Relaxed structures from a DFT study of these cases:
- F in place of one Mo atom 0.6 Å below the Si-terminated Mo3Si(110) surface
- F in place of one Mo atom 1.5 Å below the Si-terminated Mo3Si(110) surface
- F in place of one Mo atom 2.4 Å below the Si-terminated Mo3Si(110) surface
- F in place of one Mo atom 4.1 Å below the Si-terminated Mo3Si(110) surface

They can include metastable forms, forms that only their symmetry keeps from distorting, and reference structures, such as a clean host or a free molecule. Many lattices were held, and may come from another functional. Learned potentials proposed many of the starting structures, and made any amorphous part.

A slab (1 F, 35 Mo and 16 Si atoms), relaxed in rev-vdW-DF2 with the first 16 atoms held:
52
Lattice="8.4742 0 0 -2.8247 7.9895 0 0 0 23.9" pbc="T T F"
Si 0 0 5.5
Si 4.237 0 5.5
Si -1.412 3.995 5.5
Si 2.825 3.995 5.5
Mo 6.356 1.498 6.365
Mo 0.706 2.497 6.365
Mo 0.706 5.493 6.365
Mo 3.531 6.491 6.365
Mo 2.119 0 7.23
Mo 3.531 1.997 7.23
Mo 4.943 3.995 7.23
Mo -2.119 5.992 7.23
Mo 7.768 0.499 8.095
Mo -0.706 3.495 8.095
Mo 2.119 4.494 8.095
Mo 2.119 7.49 8.095
Si 1.414 2.003 8.929
Si 5.648 1.998 8.947
Si -0.001 5.993 8.926
Si 4.232 5.989 8.929
Mo 3.514 0.515 9.833
Mo 3.553 3.479 9.839
Mo 6.335 4.504 9.833
Mo -2.106 7.481 9.836
Mo -0.698 1.992 10.655
Mo 0.7 4.001 10.661
Mo 2.11 5.995 10.661
Mo 3.538 7.983 10.655
Mo -0.702 6.488 11.547
Mo 2.114 1.502 11.554
Mo 4.988 2.465 11.611
Mo 4.938 5.496 11.554
Si 4.236 0.027 12.407
Si 8.469 0.004 12.418
Si 2.831 3.991 12.402
Si 7.036 3.986 12.407
Mo 0.791 5.433 13.226
Mo 6.475 1.414 13.335
Mo 0.592 2.544 13.252
Mo 3.448 6.583 13.252
Mo 3.511 2.012 14.121
Mo 4.922 4.008 14.121
Mo -2.106 5.98 14.099
Mo -0.69 7.981 14.099
Mo -0.826 3.546 15.048
Mo 2.199 4.437 15.028
Mo 2.031 7.586 15.048
Si 5.686 1.971 15.649
Si 1.326 2.153 15.597
Si 0.158 5.88 15.633
Si 4.062 6.021 15.597
F -2.148 7.512 15.624

A slab (1 F, 35 Mo and 16 Si atoms), relaxed in rev-vdW-DF2 with the first 16 atoms held:
52
Lattice="8.4742 0 0 -2.8247 7.9895 0 0 0 23.9" pbc="T T F"
Si 0 0 5.5
Si 4.237 0 5.5
Si -1.412 3.995 5.5
Si 2.825 3.995 5.5
Mo 6.356 1.498 6.365
Mo 0.706 2.497 6.365
Mo 0.706 5.493 6.365
Mo 3.531 6.491 6.365
Mo 2.119 0 7.23
Mo 3.531 1.997 7.23
Mo 4.943 3.995 7.23
Mo -2.119 5.992 7.23
Mo 7.768 0.499 8.095
Mo -0.706 3.495 8.095
Mo 2.119 4.494 8.095
Mo 2.119 7.49 8.095
Si 1.412 2.002 8.929
Si 5.651 1.998 8.948
Si 0 5.991 8.926
Si 4.233 5.989 8.928
Mo 3.513 0.52 9.836
Mo 3.552 3.478 9.831
Mo 6.332 4.503 9.83
Mo -2.105 7.481 9.836
Mo -0.699 1.997 10.673
Mo 0.71 3.994 10.659
Mo 2.12 5.991 10.652
Mo 3.533 7.987 10.653
Mo 4.93 5.498 11.542
Mo -0.694 6.475 11.527
Mo 2.097 1.515 11.553
Mo 4.983 2.472 11.608
Si 4.24 0.021 12.383
Si 2.826 3.982 12.407
Si 7.05 3.993 12.396
Si 5.631 7.988 12.421
Mo 0.812 5.425 13.238
Mo 3.442 6.583 13.25
Mo 6.456 1.41 13.338
Mo 0.58 2.513 13.307
Mo -0.656 7.931 14.03
Mo 3.522 2.01 14.131
Mo 4.906 4.02 14.106
Mo -2.079 6.008 14.099
Mo -0.888 3.603 14.986
Mo 2.187 4.451 15.049
Mo 2.038 7.587 15.058
Si 1.4 2.065 15.642
Si 0.097 5.95 15.63
Si 4.14 6.084 15.588
Si 5.693 1.998 15.652
F 1.149 1.45 17.134

A slab (1 F, 35 Mo and 16 Si atoms), relaxed in rev-vdW-DF2 with the first 16 atoms held:
52
Lattice="8.4742 0 0 -2.8247 7.9895 0 0 0 23.9" pbc="T T F"
Si 0 0 5.5
Si 4.237 0 5.5
Si -1.412 3.995 5.5
Si 2.825 3.995 5.5
Mo 6.356 1.498 6.365
Mo 0.706 2.497 6.365
Mo 0.706 5.493 6.365
Mo 3.531 6.491 6.365
Mo 2.119 0 7.23
Mo 3.531 1.997 7.23
Mo 4.943 3.995 7.23
Mo -2.119 5.992 7.23
Mo 7.768 0.499 8.095
Mo -0.706 3.495 8.095
Mo 2.119 4.494 8.095
Mo 2.119 7.49 8.095
Si 1.411 2.001 8.93
Si 5.652 2.001 8.932
Si 0.005 5.986 8.931
Si 4.233 5.99 8.935
Mo 3.517 0.512 9.831
Mo 3.545 3.487 9.833
Mo 6.338 4.506 9.832
Mo -2.099 7.478 9.83
Mo 7.765 1.996 10.665
Mo 0.707 3.995 10.692
Mo 2.119 5.992 10.676
Mo 3.532 7.988 10.661
Mo 2.116 1.511 11.533
Mo -0.717 6.48 11.542
Mo 4.943 2.486 11.555
Mo 4.942 5.513 11.553
Si 4.207 0.021 12.427
Si 7.001 3.972 12.441
Si -2.807 7.972 12.44
Si 2.908 4.002 12.477
Mo 0.635 2.543 13.243
Mo 0.781 5.428 13.249
Mo 6.438 1.421 13.265
Mo 3.448 6.557 13.261
Mo 3.63 2.096 14.105
Mo 6.269 5.865 14.089
Mo -0.74 7.97 14.065
Mo 1.964 7.579 15.043
Mo 7.816 0.43 15.107
Mo -0.711 3.562 15.057
Mo 2.146 4.455 15.052
Si 5.748 1.854 15.631
Si 1.405 2.011 15.603
Si 0.066 6.014 15.617
F 5.866 4.561 15.709
Si 4.002 6.132 15.67

A slab (1 F, 35 Mo and 16 Si atoms), relaxed in rev-vdW-DF2 with the first 16 atoms held:
52
Lattice="8.4742 0 0 -2.8247 7.9895 0 0 0 23.9" pbc="T T F"
Si 0 0 5.5
Si 4.237 0 5.5
Si -1.412 3.995 5.5
Si 2.825 3.995 5.5
Mo 6.356 1.498 6.365
Mo 0.706 2.497 6.365
Mo 0.706 5.493 6.365
Mo 3.531 6.491 6.365
Mo 2.119 0 7.23
Mo 3.531 1.997 7.23
Mo 4.943 3.995 7.23
Mo -2.119 5.992 7.23
Mo 7.768 0.499 8.095
Mo -0.706 3.495 8.095
Mo 2.119 4.494 8.095
Mo 2.119 7.49 8.095
Si 1.407 2.002 8.929
Si 5.653 1.996 8.933
Si 0.006 5.988 8.932
Si 4.234 5.99 8.931
Mo 3.511 0.509 9.831
Mo 3.547 3.482 9.829
Mo 6.34 4.503 9.831
Mo -2.102 7.478 9.833
Mo -0.701 1.995 10.671
Mo 0.702 3.996 10.687
Mo 2.125 5.993 10.685
Mo 3.533 7.987 10.663
Mo 2.118 1.51 11.536
Mo 4.946 2.478 11.544
Mo 4.943 5.508 11.545
Mo -0.708 6.484 11.535
Si 4.227 0.018 12.442
Si -2.809 7.968 12.443
Si 2.902 3.999 12.454
Si 6.968 3.978 12.456
Mo 6.441 1.408 13.242
Mo 0.634 2.566 13.249
Mo 0.768 5.427 13.237
Mo 3.474 6.52 13.299
Mo 2.121 0.017 14.062
Mo 3.607 2.124 14.099
Mo 6.291 5.894 14.098
Mo -0.774 3.559 15.011
Mo 2.115 4.412 15.016
Mo 2.064 7.573 15.036
Mo 7.825 0.503 15.107
Si 1.405 1.991 15.609
Si 5.718 1.975 15.615
Si 0.019 6.002 15.601
Si 4.193 6.186 15.685
F 3.827 4.924 16.764

A slab (1 F, 35 Mo and 16 Si atoms), relaxed in rev-vdW-DF2 with the first 16 atoms held:
52
Lattice="8.4742 0 0 -2.8247 7.9895 0 0 0 23.9" pbc="T T F"
Si 0 0 5.5
Si 4.237 0 5.5
Si -1.412 3.995 5.5
Si 2.825 3.995 5.5
Mo 6.356 1.498 6.365
Mo 0.706 2.497 6.365
Mo 0.706 5.493 6.365
Mo 3.531 6.491 6.365
Mo 2.119 0 7.23
Mo 3.531 1.997 7.23
Mo 4.943 3.995 7.23
Mo -2.119 5.992 7.23
Mo 7.768 0.499 8.095
Mo -0.706 3.495 8.095
Mo 2.119 4.494 8.095
Mo 2.119 7.49 8.095
Si 1.412 2.008 8.929
Si 5.633 2.009 8.942
Si 0.006 5.988 8.924
Si 4.227 5.989 8.929
Mo 3.504 0.512 9.829
Mo 6.334 4.515 9.829
Mo -2.092 7.471 9.81
Mo 3.556 3.478 9.876
Mo -0.698 2.015 10.612
Mo 3.517 7.976 10.612
Mo 0.704 3.994 10.659
Mo 2.118 5.995 10.659
Mo 2.092 1.499 11.545
Mo 4.933 5.517 11.545
Mo -0.694 6.483 11.539
Mo 4.946 2.494 11.658
F 6.597 1.33 12.419
Si 2.813 4.003 12.385
Si -1.415 4.062 12.42
Si -2.727 7.92 12.42
Si 1.349 7.97 12.42
Mo 0.643 2.568 13.277
Mo 0.794 5.431 13.269
Mo 3.443 6.527 13.277
Mo 2.13 0.001 14.125
Mo 3.461 2.037 14.093
Mo 4.882 4.048 14.094
Mo -2.116 5.982 14.126
Mo 7.876 0.423 14.876
Mo -0.759 3.56 15.004
Mo 2.04 7.519 15.005
Si 5.812 1.883 15.119
Mo 2.205 4.433 15.095
Si 0.084 5.933 15.645
Si 1.304 2.024 15.667
Si 4.176 6.086 15.667

A slab (1 F, 35 Mo and 16 Si atoms), relaxed in rev-vdW-DF2 with the first 16 atoms held:
52
Lattice="8.4742 0 0 -2.8247 7.9895 0 0 0 23.9" pbc="T T F"
Si 0 0 5.5
Si 4.237 0 5.5
Si -1.412 3.995 5.5
Si 2.825 3.995 5.5
Mo 6.356 1.498 6.365
Mo 0.706 2.497 6.365
Mo 0.706 5.493 6.365
Mo 3.531 6.491 6.365
Mo 2.119 0 7.23
Mo 3.531 1.997 7.23
Mo 4.943 3.995 7.23
Mo -2.119 5.992 7.23
Mo 7.768 0.499 8.095
Mo -0.706 3.495 8.095
Mo 2.119 4.494 8.095
Mo 2.119 7.49 8.095
Si 1.419 2.014 8.935
Si 5.632 2.01 8.947
Si -0.003 5.994 8.928
Si 4.224 5.981 8.935
Mo 3.508 0.516 9.828
Mo 6.333 4.511 9.828
Mo -2.107 7.482 9.808
Mo 3.582 3.459 9.9
Mo 6.337 0.013 10.633
Mo 7.75 2.011 10.633
Mo 0.685 4.014 10.655
Mo 2.093 6.005 10.655
Mo 2.085 1.519 11.541
Mo 4.912 5.517 11.541
Mo -0.74 6.515 11.553
Mo 5.03 2.435 11.663
Si 4.194 0.026 12.409
Si 8.407 0.048 12.356
Si 2.797 4.014 12.37
Si 7.022 4.026 12.409
Mo 0.615 2.612 13.26
Mo 0.757 5.457 13.264
Mo 3.392 6.539 13.261
F 6.381 1.481 13.528
Mo 2.067 0.039 14.085
Mo 3.382 2.091 14.105
Mo 4.805 4.104 14.105
Mo 6.302 6.027 14.085
Mo 7.82 0.463 14.81
Mo -0.746 3.633 15.053
Mo 2.155 4.469 15.104
Mo 1.976 7.482 15.053
Si 5.719 1.948 15.188
Si 0.013 5.983 15.622
Si 1.24 2.042 15.659
Si 4.138 6.14 15.659

A slab (1 F, 35 Mo and 16 Si atoms), relaxed in rev-vdW-DF2 with the first 16 atoms held:
52
Lattice="8.4742 0 0 -2.8247 7.9895 0 0 0 23.9" pbc="T T F"
Si 0 0 5.5
Si 4.237 0 5.5
Si -1.412 3.995 5.5
Si 2.825 3.995 5.5
Mo 6.356 1.498 6.365
Mo 0.706 2.497 6.365
Mo 0.706 5.493 6.365
Mo 3.531 6.491 6.365
Mo 2.119 0 7.23
Mo 3.531 1.997 7.23
Mo 4.943 3.995 7.23
Mo -2.119 5.992 7.23
Mo 7.768 0.499 8.095
Mo -0.706 3.495 8.095
Mo 2.119 4.494 8.095
Mo 2.119 7.49 8.095
Si 5.638 2.005 8.922
Si 1.43 2.052 8.927
Si 0.002 5.991 8.92
Si 4.191 5.958 8.927
Mo 3.445 0.511 9.798
Mo 6.316 4.571 9.798
Mo -2.121 7.492 9.797
Mo 3.644 3.416 9.988
Mo -0.699 2.005 10.63
Mo 0.666 4.02 10.65
Mo 2.082 6.022 10.65
Mo 3.526 7.98 10.63
Mo 2.037 1.525 11.523
F 4.878 2.543 11.527
Mo 4.89 5.56 11.523
Mo -0.766 6.534 11.524
Si 4.148 0.059 12.376
Si 8.368 0.075 12.396
Si 2.78 4.027 12.411
Si 6.977 4.059 12.375
Mo 6.209 1.602 13.013
Mo 0.536 2.618 13.231
Mo 0.714 5.488 13.237
Mo 3.36 6.612 13.231
Mo 2.008 0.073 14.076
Mo 6.251 6.072 14.076
Mo 3.372 2.089 14.162
Mo 4.804 4.114 14.162
Mo 7.67 0.569 14.944
Mo -0.877 3.622 15.015
Mo 1.942 7.609 15.015
Mo 2.067 4.53 15.078
Si 5.626 2.014 15.476
Si 1.21 2.111 15.614
Si -0.042 6.022 15.603
Si 4.063 6.145 15.614

A slab (1 F, 35 Mo and 16 Si atoms), relaxed in rev-vdW-DF2 with the first 16 atoms held:
52
Lattice="8.4742 0 0 -2.8247 7.9895 0 0 0 23.9" pbc="T T F"
Si 0 0 5.5
Si 4.237 0 5.5
Si -1.412 3.995 5.5
Si 2.825 3.995 5.5
Mo 6.356 1.498 6.365
Mo 0.706 2.497 6.365
Mo 0.706 5.493 6.365
Mo 3.531 6.491 6.365
Mo 2.119 0 7.23
Mo 3.531 1.997 7.23
Mo 4.943 3.995 7.23
Mo -2.119 5.992 7.23
Mo 7.768 0.499 8.095
Mo -0.706 3.495 8.095
Mo 2.119 4.494 8.095
Mo 2.119 7.49 8.095
Si 5.679 2.004 8.846
Si 1.418 2.03 8.934
Si -0.001 5.99 8.931
Si 4.194 5.962 8.922
Mo 3.444 0.512 9.834
Mo 6.292 4.533 9.798
Mo -2.127 7.466 9.808
Mo 3.588 3.471 9.956
Mo 7.724 1.986 10.634
Mo 3.554 7.923 10.638
Mo 0.649 3.984 10.658
Mo 2.065 5.993 10.67
F 4.633 2.041 11.171
Mo 4.86 5.489 11.528
Mo -0.808 6.468 11.543
Mo 1.976 1.483 11.559
Si 8.346 0.005 12.406
Si 2.772 3.955 12.409
Si 6.885 3.95 12.352
Si 1.263 7.906 12.47
Mo 6.17 1.524 13.067
Mo 0.485 2.557 13.242
Mo 0.673 5.396 13.248
Mo 3.337 6.534 13.242
Mo 4.787 4.011 14.126
Mo 6.225 5.983 14.087
Mo -0.856 7.982 14.103
Mo 3.348 2.005 14.157
Mo 7.612 0.501 14.938
Mo -0.928 3.542 15.024
Mo 2.041 4.446 15.072
Mo 1.917 7.516 15.05
Si 5.571 1.935 15.517
Si 1.168 2.032 15.62
Si -0.074 5.934 15.62
Si 4.038 6.051 15.616
